Relaxed structures: P6/mmm YB2(10-10) on Pnma PdGe(101)

7 cells of YB2(10-10) on 3 of PdGe(101), with [1-21-6] along [10-1]; the film is strained by +2.6% and −1.3% in the plane and −0.2% along its normal. The learned potential PET-MAD placed the film on the substrate, for up to three pairs of terminations. DFT then relaxed up to 6 Å on each side of the interface, with the rest of the substrate held and the rest of the film rigid, and the same atoms of each slab alone.

The interface (70 B, 36 Ge, 36 Pd and 35 Y atoms), relaxed in r2SCAN+rVV10:
177
Lattice="0 8.5411 0 -10.5551 0 0 0 0 40.32" pbc="T T F"
Ge -9.681 4.496 7.206
Ge -6.163 4.496 7.206
Ge -2.644 4.496 7.206
Ge -9.673 0.857 7.729
Ge -6.154 0.857 7.729
Ge -2.636 0.857 7.729
Pd -7.913 2.71 8
Pd -4.395 2.71 8
Pd -0.877 2.71 8
Pd -9.679 6.882 8.134
Pd -6.16 6.882 8.134
Pd -2.642 6.882 8.134
Pd -7.92 0.208 9.597
Pd -4.402 0.208 9.597
Pd -0.884 0.208 9.597
Pd -9.677 4.379 9.682
Pd -6.158 4.379 9.682
Pd -2.64 4.379 9.682
Ge -7.919 6.243 9.754
Ge -4.401 6.243 9.754
Ge -0.883 6.243 9.754
Ge -7.918 2.654 10.438
Ge -4.399 2.654 10.438
Ge -0.881 2.654 10.438
Ge -9.678 0.507 11.375
Ge -6.16 0.507 11.375
Ge -2.642 0.507 11.375
Ge -9.675 5.48 12.041
Ge -6.156 5.48 12.041
Ge -2.638 5.48 12.041
Pd -9.675 2.99 12.245
Pd -6.157 2.99 12.245
Pd -2.639 2.99 12.245
Pd -7.916 7.289 12.214
Pd -4.398 7.289 12.214
Pd -0.88 7.289 12.214
Pd -7.956 4.781 13.819
Pd -4.399 4.789 13.809
Pd -0.86 4.82 13.841
Pd -9.693 0.5 13.869
Pd -6.172 0.497 13.857
Pd -2.652 0.498 13.874
Ge -4.403 2.304 14.047
Ge -7.936 2.305 14.098
Ge -0.881 2.31 14.063
Ge -7.929 7.29 14.706
Ge -4.394 7.289 14.691
Ge -0.892 7.3 14.725
Ge -6.185 5.153 15.551
Ge -2.66 5.177 15.604
Ge -9.654 5.158 15.656
Ge -6.174 1.572 16.333
Ge -9.755 1.56 16.411
Ge -2.591 1.57 16.378
Pd -4.422 3.384 16.353
Pd -0.918 3.406 16.392
Pd -7.926 3.384 16.457
Pd -9.672 7.614 16.514
Pd -2.67 7.645 16.536
Pd -6.119 7.658 16.453
Pd -7.931 0.913 18.025
Pd -5.971 5.333 17.995
Pd -4.344 1.103 18.065
Pd -2.759 5.173 18.097
Pd -9.514 5.164 18.178
Ge -0.891 6.912 18.221
Pd -0.78 1.009 18.436
Ge -7.816 7.071 18.424
Ge -4.371 7.139 18.467
Ge -0.876 3.699 18.832
Ge -4.56 3.398 18.927
Ge -7.829 3.399 19.049
B -4.335 0.027 20.008
B -7.313 1.376 20.02
B -10.45 2.341 20.031
B -2.803 3.844 20.05
B -5.86 4.921 20.099
B -8.853 6.209 20.051
B -1.228 7.595 20.093
B -5.854 0.708 20.802
B -8.875 1.939 20.811
B -2.779 8.088 20.824
B -1.386 3.121 20.906
B -4.344 4.414 20.942
B -7.364 5.523 20.912
B -10.334 6.881 20.872
Y -3.611 1.898 21.535
Y -9.633 4.359 21.531
Y -8.1 8.053 21.538
Y -2.061 5.663 21.57
Y -5.103 6.827 21.616
Y -0.565 0.72 21.734
Y -6.594 3.118 21.731
B -5.845 0.705 22.668
B -8.866 1.947 22.678
B -1.34 3.171 22.702
B -4.328 4.355 22.715
B -7.36 5.583 22.699
B -10.356 6.803 22.695
B -2.837 8.04 22.674
B -4.347 0.091 23.585
B -7.358 1.331 23.589
B -10.381 2.55 23.598
B -2.836 3.77 23.606
B -5.853 4.971 23.614
B -8.865 6.196 23.598
B -1.323 7.417 23.599
Y -9.611 0.094 24.521
Y -2.091 1.327 24.528
Y -5.092 2.532 24.54
Y -8.121 3.77 24.528
Y -0.571 4.992 24.525
Y -3.585 6.209 24.517
Y -6.608 7.423 24.521
B -4.342 0.102 25.486
B -7.358 1.322 25.486
B -10.374 2.542 25.486
B -2.834 3.762 25.486
B -5.85 4.982 25.486
B -8.866 6.202 25.486
B -1.326 7.423 25.486
B -5.849 0.712 26.427
B -8.865 1.932 26.427
B -1.326 3.152 26.427
B -4.341 4.372 26.427
B -7.357 5.592 26.427
B -10.373 6.813 26.427
B -2.833 8.033 26.427
Y -0.574 0.712 27.38
Y -3.589 1.932 27.38
Y -6.605 3.152 27.38
Y -9.621 4.372 27.38
Y -2.081 5.592 27.38
Y -5.097 6.812 27.38
Y -8.113 8.033 27.38
B -5.851 0.71 28.329
B -8.867 1.93 28.329
B -1.327 3.15 28.329
B -4.343 4.37 28.329
B -7.359 5.591 28.329
B -10.374 6.811 28.329
B -2.835 8.031 28.329
B -4.341 0.102 29.247
B -7.356 1.322 29.247
B -10.372 2.542 29.247
B -2.833 3.762 29.247
B -5.849 4.982 29.247
B -8.864 6.202 29.247
B -1.325 7.422 29.247
Y -9.62 0.098 30.245
Y -2.081 1.319 30.245
Y -5.097 2.539 30.245
Y -8.113 3.759 30.245
Y -0.573 4.979 30.245
Y -3.589 6.199 30.245
Y -6.605 7.419 30.245
B -4.342 0.097 31.192
B -7.357 1.317 31.192
B -10.373 2.538 31.192
B -2.834 3.758 31.192
B -5.85 4.978 31.192
B -8.865 6.198 31.192
B -1.326 7.418 31.192
B -5.849 0.709 32.04
B -8.864 1.929 32.04
B -1.325 3.15 32.04
B -4.341 4.37 32.04
B -7.357 5.59 32.04
B -10.372 6.81 32.04
B -2.833 8.03 32.04
Y -0.571 0.713 33.131
Y -3.587 1.933 33.131
Y -6.603 3.154 33.131
Y -9.618 4.374 33.131
Y -2.079 5.594 33.131
Y -5.095 6.814 33.131
Y -8.111 8.034 33.131

The strained slab of P6/mmm YB2(10-10) alone (70 B and 35 Y atoms), relaxed in r2SCAN+rVV10:
105
Lattice="0 8.5411 0 -10.5551 0 0 0 0 25.92" pbc="T T F"
B -4.364 0.079 6.518
B -7.38 1.3 6.518
B -10.395 2.52 6.518
B -2.856 3.74 6.518
B -5.872 4.96 6.518
B -8.888 6.18 6.518
B -1.348 7.4 6.518
B -5.872 0.69 6.971
B -8.887 1.91 6.971
B -1.348 3.13 6.971
B -4.364 4.35 6.971
B -7.38 5.57 6.971
B -10.395 6.79 6.971
B -2.856 8.01 6.971
Y -0.594 0.69 7.978
Y -3.61 1.91 7.978
Y -6.625 3.13 7.978
Y -9.641 4.35 7.978
Y -2.102 5.57 7.978
Y -5.118 6.79 7.978
Y -8.133 8.01 7.978
B -5.872 0.689 8.986
B -8.887 1.909 8.986
B -1.348 3.13 8.986
B -4.364 4.35 8.986
B -7.38 5.57 8.986
B -10.395 6.79 8.986
B -2.856 8.01 8.986
B -4.364 0.08 9.882
B -7.379 1.3 9.882
B -10.395 2.52 9.882
B -2.856 3.74 9.882
B -5.871 4.96 9.882
B -8.887 6.181 9.882
B -1.348 7.401 9.882
Y -9.641 0.079 10.818
Y -2.102 1.299 10.818
Y -5.118 2.52 10.818
Y -8.133 3.74 10.818
Y -0.594 4.96 10.818
Y -3.61 6.18 10.818
Y -6.626 7.4 10.818
B -4.364 0.079 11.769
B -7.38 1.3 11.769
B -10.396 2.52 11.769
B -2.856 3.74 11.769
B -5.872 4.96 11.769
B -8.888 6.18 11.769
B -1.348 7.4 11.769
B -5.871 0.69 12.711
B -8.887 1.91 12.711
B -1.347 3.13 12.711
B -4.363 4.35 12.711
B -7.379 5.57 12.711
B -10.395 6.79 12.711
B -2.855 8.01 12.711
Y -0.595 0.689 13.664
Y -3.611 1.909 13.664
Y -6.627 3.13 13.664
Y -9.643 4.35 13.664
Y -2.103 5.57 13.664
Y -5.119 6.79 13.664
Y -8.135 8.01 13.664
B -5.873 0.688 14.612
B -8.889 1.908 14.612
B -1.349 3.128 14.612
B -4.365 4.348 14.612
B -7.381 5.568 14.612
B -10.396 6.788 14.612
B -2.857 8.009 14.612
B -4.363 0.079 15.53
B -7.378 1.299 15.53
B -10.394 2.519 15.53
B -2.855 3.74 15.53
B -5.87 4.96 15.53
B -8.886 6.18 15.53
B -1.347 7.4 15.53
Y -9.642 0.076 16.528
Y -2.103 1.296 16.528
Y -5.119 2.516 16.528
Y -8.134 3.736 16.528
Y -0.595 4.957 16.528
Y -3.611 6.177 16.528
Y -6.627 7.397 16.528
B -4.364 0.075 17.475
B -7.379 1.295 17.475
B -10.395 2.515 17.475
B -2.856 3.736 17.475
B -5.871 4.956 17.475
B -8.887 6.176 17.475
B -1.348 7.396 17.475
B -5.87 0.687 18.323
B -8.886 1.907 18.323
B -1.347 3.127 18.323
B -4.363 4.347 18.323
B -7.378 5.567 18.323
B -10.394 6.788 18.323
B -2.855 8.008 18.323
Y -0.593 0.691 19.415
Y -3.609 1.911 19.415
Y -6.625 3.131 19.415
Y -9.64 4.351 19.415
Y -2.101 5.572 19.415
Y -5.117 6.792 19.415
Y -8.132 8.012 19.415

The interface (70 B, 36 Ge, 36 Pd and 35 Y atoms), relaxed in r2SCAN+rVV10:
177
Lattice="0 8.5411 0 -10.5551 0 0 0 0 40.32" pbc="T T F"
Ge -7.918 1.617 7.447
Ge -4.4 1.617 7.447
Ge -0.882 1.617 7.447
Pd -7.916 4.086 7.568
Pd -4.398 4.086 7.568
Pd -0.88 4.086 7.568
Pd -9.682 8.366 7.586
Pd -6.163 8.366 7.586
Pd -2.645 8.366 7.586
Ge -7.918 6.556 8.076
Ge -4.4 6.556 8.076
Ge -0.882 6.556 8.076
Ge -9.675 4.451 9.179
Ge -6.157 4.451 9.179
Ge -2.639 4.451 9.179
Ge -9.671 0.856 9.794
Ge -6.153 0.856 9.794
Ge -2.634 0.856 9.794
Pd -7.911 2.615 10.045
Pd -4.393 2.615 10.045
Pd -0.875 2.615 10.045
Pd -9.678 6.872 10.067
Pd -6.159 6.872 10.067
Pd -2.641 6.872 10.067
Pd -7.917 0.154 11.636
Pd -4.399 0.154 11.636
Pd -0.88 0.154 11.636
Pd -9.675 4.383 11.677
Pd -6.156 4.383 11.677
Pd -2.638 4.383 11.677
Ge -7.918 6.21 11.819
Ge -4.399 6.21 11.819
Ge -0.881 6.21 11.819
Ge -7.916 2.639 12.492
Ge -4.398 2.639 12.492
Ge -0.88 2.639 12.492
Ge -9.675 0.497 13.419
Ge -6.157 0.497 13.419
Ge -2.639 0.497 13.419
Ge -9.696 5.479 14.052
Ge -6.112 5.463 14.067
Ge -2.625 5.489 14.062
Pd -7.88 7.284 14.209
Pd -9.707 2.98 14.284
Pd -6.136 2.991 14.289
Pd -2.652 2.983 14.303
Pd -4.413 7.271 14.261
Pd -0.893 7.293 14.251
Pd -9.654 0.418 15.846
Pd -7.91 4.796 15.789
Pd -2.725 0.446 15.885
Pd -6.131 0.506 15.923
Pd -4.281 4.767 15.9
Pd -0.912 4.797 15.917
Ge -7.943 2.326 16.133
Ge -0.97 2.328 16.138
Ge -4.437 2.325 16.207
Ge -7.891 7.305 16.705
Ge -4.411 7.236 16.807
Ge -0.758 7.302 16.795
Ge -6.133 5.123 17.529
Ge -9.614 5.367 17.584
Ge -2.549 5.195 17.828
Ge -9.927 1.644 17.954
Ge -2.606 1.57 18.19
Ge -6.489 1.586 18.286
Pd -8.282 3.456 18.518
Pd -2.532 7.709 18.537
Pd -6.191 7.393 18.561
Pd -4.576 3.241 18.718
Pd -9.204 7.627 18.86
Pd -0.756 3.97 19.118
B -6.394 4.247 19.355
B -9.045 5.292 19.723
B -7.324 0.309 19.807
B -2.605 2.819 19.846
B -1.494 6.186 19.791
B -4.369 7.567 19.847
B -10.27 1.464 19.885
B -7.528 4.613 20.523
B -8.824 0.839 20.637
B -1.175 2.113 20.638
B -10.471 5.765 20.567
B -2.924 6.853 20.602
B -5.783 8.21 20.618
B -4.009 3.264 20.758
Y -6.528 2.221 21.228
Y -5.15 5.593 21.221
Y -3.504 0.851 21.327
Y -0.596 8.123 21.333
Y -8.07 6.985 21.411
Y -9.571 3.344 21.45
Y -2.031 4.548 21.586
B -8.833 0.842 22.447
B -4.313 3.287 22.43
B -7.376 4.522 22.406
B -10.371 5.765 22.446
B -2.832 7 22.449
B -5.813 8.168 22.433
B -1.277 2.066 22.462
B -7.33 0.241 23.348
B -5.835 3.913 23.306
B -4.315 7.592 23.336
B -10.34 1.465 23.357
B -2.792 2.669 23.378
B -8.848 5.137 23.357
B -1.307 6.382 23.377
Y -2.057 0.259 24.285
Y -5.082 1.464 24.267
Y -8.073 2.679 24.267
Y -0.541 3.916 24.306
Y -3.581 5.149 24.288
Y -6.565 6.346 24.264
Y -9.592 7.583 24.278
B -7.333 0.255 25.236
B -10.349 1.475 25.236
B -2.81 2.695 25.236
B -5.825 3.915 25.236
B -8.841 5.135 25.236
B -1.302 6.355 25.236
B -4.318 7.576 25.236
B -8.84 0.865 26.178
B -1.301 2.085 26.178
B -4.317 3.305 26.178
B -7.332 4.525 26.178
B -10.348 5.746 26.178
B -2.809 6.966 26.178
B -5.825 8.186 26.178
Y -3.565 0.865 27.131
Y -6.58 2.085 27.131
Y -9.596 3.305 27.131
Y -2.057 4.525 27.131
Y -5.072 5.745 27.131
Y -8.088 6.965 27.131
Y -0.549 8.185 27.131
B -8.842 0.863 28.079
B -1.303 2.083 28.079
B -4.318 3.303 28.079
B -7.334 4.523 28.079
B -10.35 5.744 28.079
B -2.811 6.964 28.079
B -5.826 8.184 28.079
B -7.332 0.255 28.997
B -10.348 1.475 28.997
B -2.808 2.695 28.997
B -5.824 3.915 28.997
B -8.84 5.135 28.997
B -1.3 6.355 28.997
B -4.316 7.575 28.997
Y -2.057 0.251 29.995
Y -5.072 1.472 29.995
Y -8.088 2.692 29.995
Y -0.549 3.912 29.995
Y -3.564 5.132 29.995
Y -6.58 6.352 29.995
Y -9.596 7.572 29.995
B -7.333 0.25 30.942
B -10.349 1.47 30.942
B -2.809 2.691 30.942
B -5.825 3.911 30.942
B -8.841 5.131 30.942
B -1.301 6.351 30.942
B -4.317 7.571 30.942
B -8.84 0.862 31.79
B -1.3 2.082 31.79
B -4.316 3.303 31.79
B -7.332 4.523 31.79
B -10.348 5.743 31.79
B -2.808 6.963 31.79
B -5.824 8.183 31.79
Y -3.562 0.866 32.882
Y -6.578 2.087 32.882
Y -9.594 3.307 32.882
Y -2.054 4.527 32.882
Y -5.07 5.747 32.882
Y -8.086 6.967 32.882
Y -0.547 8.187 32.882

The interface (70 B, 36 Ge, 36 Pd and 35 Y atoms), relaxed in r2SCAN+rVV10:
177
Lattice="0 8.5411 0 -10.5551 0 0 0 0 40.32" pbc="T T F"
Ge -9.681 4.496 6.923
Ge -6.163 4.496 6.923
Ge -2.644 4.496 6.923
Ge -9.673 0.857 7.446
Ge -6.154 0.857 7.446
Ge -2.636 0.857 7.446
Pd -7.913 2.71 7.716
Pd -4.395 2.71 7.716
Pd -0.877 2.71 7.716
Pd -9.679 6.882 7.851
Pd -6.16 6.882 7.851
Pd -2.642 6.882 7.851
Pd -7.92 0.208 9.314
Pd -4.402 0.208 9.314
Pd -0.884 0.208 9.314
Pd -9.677 4.379 9.399
Pd -6.158 4.379 9.399
Pd -2.64 4.379 9.399
Ge -7.919 6.243 9.47
Ge -4.401 6.243 9.47
Ge -0.883 6.243 9.47
Ge -7.918 2.654 10.155
Ge -4.399 2.654 10.155
Ge -0.881 2.654 10.155
Ge -9.678 0.507 11.092
Ge -6.16 0.507 11.092
Ge -2.642 0.507 11.092
Ge -9.675 5.48 11.758
Ge -6.156 5.48 11.758
Ge -2.638 5.48 11.758
Pd -7.916 7.289 11.931
Pd -4.398 7.289 11.931
Pd -0.88 7.289 11.931
Pd -9.675 2.99 11.962
Pd -6.157 2.99 11.962
Pd -2.639 2.99 11.962
Pd -4.457 4.782 13.538
Pd -0.824 4.792 13.53
Pd -9.643 0.525 13.58
Pd -6.198 0.527 13.58
Pd -2.619 0.493 13.561
Pd -7.921 4.809 13.588
Ge -4.404 2.297 13.765
Ge -0.83 2.311 13.834
Ge -7.947 2.345 13.873
Ge -7.87 7.281 14.437
Ge -4.374 7.259 14.367
Ge -0.853 7.298 14.423
Ge -2.611 5.149 15.234
Ge -9.682 5.094 15.442
Ge -6.189 5.1 15.47
Ge -6.166 1.618 16.04
Ge -2.626 1.584 15.955
Pd -4.374 3.405 16.089
Pd -9.637 7.635 16.103
Pd -6.008 7.591 16.132
Pd -2.674 7.636 16.141
Pd -0.862 3.328 16.211
Pd -7.973 3.376 16.297
Ge -9.664 1.544 16.352
Pd -7.678 0.565 17.698
Pd -4.377 1.015 17.742
Pd -2.725 5.187 17.653
Pd -1.105 0.833 17.811
Ge -8.05 6.623 17.818
Pd -10.212 5.394 17.851
Pd -5.934 5.077 17.976
Ge -4.377 7.137 18.036
Ge -1.43 7.03 18.461
Ge -3.788 3.3 18.632
Ge -10.528 2.17 19.562
Ge -8.212 1.581 19.799
Y -8.215 4.456 19.872
Y -6.649 7.549 20.165
Y -2.648 0.73 20.395
Y -1.137 4.571 20.399
Y -10.039 7.886 20.359
Y -5.613 2.234 20.463
Y -4.133 5.627 20.531
B -7.919 0.744 21.721
B -0.401 1.94 21.662
B -3.352 3.294 21.685
B -6.359 4.55 21.732
B -9.412 5.692 21.732
B -1.832 6.921 21.705
B -4.792 8.184 21.714
B -1.862 2.625 22.437
B -6.355 0.252 22.501
B -9.433 1.328 22.541
B -4.877 3.902 22.499
B -7.869 5.116 22.486
B -0.328 6.303 22.487
B -3.329 7.54 22.497
Y -1.09 0.186 23.414
Y -4.107 1.463 23.404
Y -7.162 2.662 23.364
Y -10.137 3.83 23.361
Y -2.577 5.083 23.413
Y -5.607 6.361 23.408
Y -8.618 7.519 23.419
B -6.368 0.235 24.394
B -9.396 1.412 24.398
B -1.847 2.647 24.391
B -4.869 3.875 24.407
B -7.876 5.093 24.382
B -0.334 6.295 24.415
B -3.34 7.529 24.405
B -7.879 0.825 25.314
B -0.34 2.037 25.308
B -3.356 3.26 25.307
B -6.365 4.478 25.304
B -9.389 5.698 25.309
B -1.844 6.92 25.321
B -4.856 8.15 25.309
Y -2.6 0.82 26.255
Y -5.616 2.04 26.255
Y -8.631 3.26 26.255
Y -1.092 4.481 26.255
Y -4.108 5.701 26.255
Y -7.124 6.921 26.255
Y -10.139 8.141 26.255
B -7.877 0.82 27.209
B -0.337 2.04 27.209
B -3.353 3.261 27.209
B -6.369 4.481 27.209
B -9.384 5.701 27.209
B -1.845 6.921 27.209
B -4.861 8.141 27.209
B -6.368 0.21 28.15
B -9.383 1.431 28.15
B -1.844 2.651 28.15
B -4.86 3.871 28.15
B -7.876 5.091 28.15
B -0.336 6.311 28.15
B -3.352 7.531 28.15
Y -1.092 0.21 29.103
Y -4.108 1.43 29.103
Y -7.123 2.65 29.103
Y -10.139 3.87 29.103
Y -2.6 5.09 29.103
Y -5.615 6.31 29.103
Y -8.631 7.531 29.103
B -6.368 0.209 30.041
B -9.384 1.429 30.041
B -1.845 2.65 30.041
B -4.861 3.87 30.041
B -7.876 5.09 30.041
B -0.337 6.31 30.041
B -3.353 7.53 30.041
B -7.874 0.82 30.952
B -0.334 2.04 30.952
B -3.35 3.261 30.952
B -6.366 4.481 30.952
B -9.382 5.701 30.952
B -1.842 6.921 30.952
B -4.858 8.141 30.952
Y -2.595 0.82 31.96
Y -5.611 2.04 31.96
Y -8.626 3.26 31.96
Y -1.087 4.48 31.96
Y -4.103 5.7 31.96
Y -7.119 6.92 31.96
Y -10.134 8.14 31.96
B -7.874 0.82 32.97
B -0.335 2.04 32.97
B -3.351 3.26 32.97
B -6.367 4.48 32.97
B -9.382 5.7 32.97
B -1.843 6.921 32.97
B -4.859 8.141 32.97
B -6.365 0.211 33.414
B -9.381 1.431 33.414
B -1.842 2.651 33.414
B -4.857 3.871 33.414
B -7.873 5.091 33.414
B -0.334 6.312 33.414
B -3.349 7.532 33.414

The strained slab of P6/mmm YB2(10-10) alone (70 B and 35 Y atoms), relaxed in r2SCAN+rVV10:
105
Lattice="0 8.5411 0 -10.5551 0 0 0 0 25.92" pbc="T T F"
Y -2.591 0.8 6.521
Y -5.607 2.02 6.521
Y -8.623 3.24 6.521
Y -1.083 4.46 6.521
Y -4.099 5.681 6.521
Y -7.115 6.901 6.521
Y -10.13 8.121 6.521
B -7.868 0.798 7.6
B -0.329 2.018 7.6
B -3.345 3.238 7.6
B -6.36 4.458 7.6
B -9.376 5.678 7.6
B -1.837 6.899 7.6
B -4.853 8.119 7.6
B -6.361 0.186 8.447
B -9.377 1.406 8.447
B -1.837 2.627 8.447
B -4.853 3.847 8.447
B -7.869 5.067 8.447
B -0.33 6.287 8.447
B -3.345 7.507 8.447
Y -1.084 0.187 9.394
Y -4.1 1.407 9.394
Y -7.115 2.628 9.394
Y -10.131 3.848 9.394
Y -2.592 5.068 9.394
Y -5.608 6.288 9.394
Y -8.623 7.508 9.394
B -6.36 0.189 10.387
B -9.376 1.409 10.387
B -1.837 2.629 10.387
B -4.853 3.849 10.387
B -7.868 5.069 10.387
B -0.329 6.289 10.387
B -3.345 7.51 10.387
B -7.87 0.798 11.305
B -0.33 2.018 11.305
B -3.346 3.238 11.305
B -6.362 4.458 11.305
B -9.378 5.678 11.305
B -1.838 6.899 11.305
B -4.854 8.119 11.305
Y -2.592 0.799 12.255
Y -5.608 2.019 12.255
Y -8.624 3.239 12.255
Y -1.084 4.459 12.255
Y -4.1 5.679 12.255
Y -7.116 6.9 12.255
Y -10.132 8.12 12.255
B -7.869 0.799 13.209
B -0.33 2.019 13.209
B -3.345 3.239 13.209
B -6.361 4.459 13.209
B -9.377 5.68 13.209
B -1.837 6.9 13.209
B -4.853 8.12 13.209
B -6.36 0.189 14.15
B -9.376 1.409 14.15
B -1.837 2.629 14.15
B -4.852 3.849 14.15
B -7.868 5.07 14.15
B -0.329 6.29 14.15
B -3.344 7.51 14.15
Y -1.084 0.188 15.104
Y -4.1 1.409 15.104
Y -7.116 2.629 15.104
Y -10.131 3.849 15.104
Y -2.592 5.069 15.104
Y -5.608 6.289 15.104
Y -8.623 7.509 15.104
B -6.361 0.188 16.041
B -9.376 1.408 16.041
B -1.837 2.628 16.041
B -4.853 3.848 16.041
B -7.868 5.069 16.041
B -0.329 6.289 16.041
B -3.345 7.509 16.041
B -7.866 0.799 16.952
B -0.327 2.019 16.952
B -3.342 3.239 16.952
B -6.358 4.459 16.952
B -9.374 5.679 16.952
B -1.834 6.9 16.952
B -4.85 8.12 16.952
Y -2.587 0.798 17.96
Y -5.603 2.018 17.96
Y -8.619 3.239 17.96
Y -1.079 4.459 17.96
Y -4.095 5.679 17.96
Y -7.111 6.899 17.96
Y -10.127 8.119 17.96
B -7.867 0.798 18.971
B -0.328 2.019 18.971
B -3.343 3.239 18.971
B -6.359 4.459 18.971
B -9.375 5.679 18.971
B -1.835 6.899 18.971
B -4.851 8.119 18.971
B -6.357 0.19 19.414
B -9.373 1.41 19.414
B -1.834 2.63 19.414
B -4.85 3.85 19.414
B -7.865 5.07 19.414
B -0.326 6.29 19.414
B -3.342 7.511 19.414
